Relaxed crystal structures

Mg4Hg3SnSi8P16 (I-4), relaxed in r2SCANh:
{"group": "I-4", "cell": {"a": 8.122, "c": 20.488}, "sites": [["Mg", "8g", 0.2481, 0.2513, 0.1244], ["Hg", "2a", 0, 0, 0], ["Hg", "2b", 0, 0, 0.5], ["Hg", "2c", 0, 0.5, 0.25], ["Sn", "2d", 0, 0.5, 0.75], ["Si", "4e", 0, 0, 0.2504], ["Si", "4f", 0, 0.5, 0.501], ["Si", "8g", 0.2476, 0.2512, 0.3753], ["P", "8g", 0.0201, 0.2268, 0.3132], ["P", "8g", 0.021, 0.7255, 0.0627], ["P", "8g", 0.0206, 0.7265, 0.5642], ["P", "8g", 0.0219, 0.2164, 0.8155]]}

SrMg4Hg3Si8P16 (I-4), relaxed in r2SCANh:
{"group": "I-4", "cell": {"a": 8.182, "c": 20.483}, "sites": [["Sr", "2a", 0, 0, 0], ["Mg", "8g", 0.2442, 0.2457, 0.3729], ["Hg", "2b", 0, 0, 0.5], ["Hg", "2c", 0, 0.5, 0.25], ["Hg", "2d", 0, 0.5, 0.75], ["Si", "4e", 0, 0, 0.2464], ["Si", "4f", 0, 0.5, 0.0025], ["Si", "8g", 0.2451, 0.2457, 0.626], ["P", "8g", 0.02, 0.2742, 0.5624], ["P", "8g", 0.0211, 0.7721, 0.8158], ["P", "8g", 0.0222, 0.7782, 0.3102], ["P", "8g", 0.0229, 0.2915, 0.0713]]}

Mg4Hg3CdSi8P16 (I-4), relaxed in r2SCANh:
{"group": "I-4", "cell": {"a": 8.023, "c": 20.768}, "sites": [["Mg", "8g", 0.2493, 0.2495, 0.125], ["Hg", "2a", 0, 0, 0], ["Hg", "2b", 0, 0, 0.5], ["Hg", "2c", 0, 0.5, 0.25], ["Cd", "2d", 0, 0.5, 0.75], ["Si", "4e", 0, 0, 0.2498], ["Si", "4f", 0, 0.5, 0.5002], ["Si", "8g", 0.2496, 0.2503, 0.375], ["P", "8g", 0.0197, 0.2267, 0.3135], ["P", "8g", 0.0203, 0.7265, 0.0633], ["P", "8g", 0.0202, 0.7268, 0.5636], ["P", "8g", 0.0211, 0.2266, 0.8134]]}

CaMg4Hg3Si8P16 (I-4), relaxed in r2SCANh:
{"group": "I-4", "cell": {"a": 8.134, "c": 20.532}, "sites": [["Ca", "2a", 0, 0, 0], ["Mg", "8g", 0.246, 0.2487, 0.3741], ["Hg", "2b", 0, 0, 0.5], ["Hg", "2c", 0, 0.5, 0.25], ["Hg", "2d", 0, 0.5, 0.75], ["Si", "4e", 0, 0, 0.2477], ["Si", "4f", 0, 0.5, 0.0014], ["Si", "8g", 0.2466, 0.7533, 0.3744], ["P", "8g", 0.0196, 0.2738, 0.563], ["P", "8g", 0.0209, 0.7726, 0.815], ["P", "8g", 0.0211, 0.7763, 0.3114], ["P", "8g", 0.0234, 0.2842, 0.0673]]}

Mg4Hg3ZnSi8P16 (I-4), relaxed in r2SCANh:
{"group": "I-4", "cell": {"a": 7.965, "c": 20.8}, "sites": [["Mg", "8g", 0.2462, 0.2507, 0.6259], ["Hg", "2a", 0, 0, 0], ["Hg", "2b", 0, 0, 0.5], ["Hg", "2c", 0, 0.5, 0.25], ["Zn", "2d", 0, 0.5, 0.75], ["Si", "4e", 0, 0, 0.2495], ["Si", "4f", 0, 0.5, 0.0014], ["Si", "8g", 0.248, 0.252, 0.8742], ["P", "8g", 0.0194, 0.2739, 0.9371], ["P", "8g", 0.019, 0.7732, 0.186], ["P", "8g", 0.0202, 0.2712, 0.4353], ["P", "8g", 0.0212, 0.7631, 0.6905]]}

Mg4Hg3PbSi8P16 (I-4), relaxed in r2SCANh:
{"group": "I-4", "cell": {"a": 8.125, "c": 20.663}, "sites": [["Mg", "8g", 0.2463, 0.2537, 0.1233], ["Hg", "2a", 0, 0, 0], ["Hg", "2b", 0, 0, 0.5], ["Hg", "2c", 0, 0.5, 0.25], ["Pb", "2d", 0, 0.5, 0.75], ["Si", "4e", 0, 0, 0.2486], ["Si", "4f", 0, 0.5, 0.5027], ["Si", "8g", 0.2458, 0.253, 0.3759], ["P", "8g", 0.0201, 0.2262, 0.3126], ["P", "8g", 0.021, 0.7278, 0.5649], ["P", "8g", 0.022, 0.2101, 0.8201], ["P", "8g", 0.0217, 0.7231, 0.0611]]}

Mg4Hg4Si8P15N (P1), relaxed in r2SCANh:
{"group": "P1", "cell": {"a": 7.933, "b": 11.659, "c": 8.001, "alpha": 109.67, "beta": 89.54, "gamma": 110.45}, "sites": [["Mg", "1a", 0, 0, 0], ["Mg", "1a", 0.7362, 0.4881, 0.2389], ["Mg", "1a", 0.5235, -0.0391, 0.4801], ["Mg", "1a", 0.2475, 0.5054, 0.7354], ["Hg", "1a", 0.6069, 0.7275, 0.0659], ["Hg", "1a", 0.3542, 0.2291, 0.367], ["Hg", "1a", 0.1268, 0.7419, 0.6064], ["Hg", "1a", 0.8693, 0.2469, 0.8648], ["Si", "1a", -0.0485, -0.0267, 0.4934], ["Si", "1a", 0.1165, 0.749, 0.1206], ["Si", "1a", 0.7406, 0.4977, 0.7337], ["Si", "1a", 0.862, 0.2406, 0.366], ["Si", "1a", 0.4939, -0.0042, -0.0109], ["Si", "1a", 0.6451, 0.7678, 0.5964], ["Si", "1a", 0.2478, 0.4914, 0.2386], ["Si", "1a", 0.3623, 0.2371, 0.8526], ["N", "1a", 0.7257, 0.8779, 0.4872], ["P", "1a", 0.8255, 0.614, 0.0304], ["P", "1a", 0.1591, 0.8772, 0.407], ["P", "1a", 0.7873, 0.6247, 0.5654], ["P", "1a", 0.4458, 0.3726, 0.6975], ["P", "1a", 0.5699, 0.1054, 0.2861], ["P", "1a", 0.9127, 0.3758, 0.6537], ["P", "1a", 0.5302, 0.1104, 0.8074], ["P", "1a", 0.2006, 0.8684, 0.9456], ["P", "1a", 0.3514, 0.6279, 0.523], ["P", "1a", 0.6684, 0.878, 0.8934], ["P", "1a", 0.2788, 0.619, 0.0737], ["P", "1a", 0.9511, 0.3694, 0.2022], ["P", "1a", 0.0679, 0.1113, 0.7774], ["P", "1a", 0.4038, 0.3574, 0.1481], ["P", "1a", 0.0119, 0.1054, 0.3305]]}
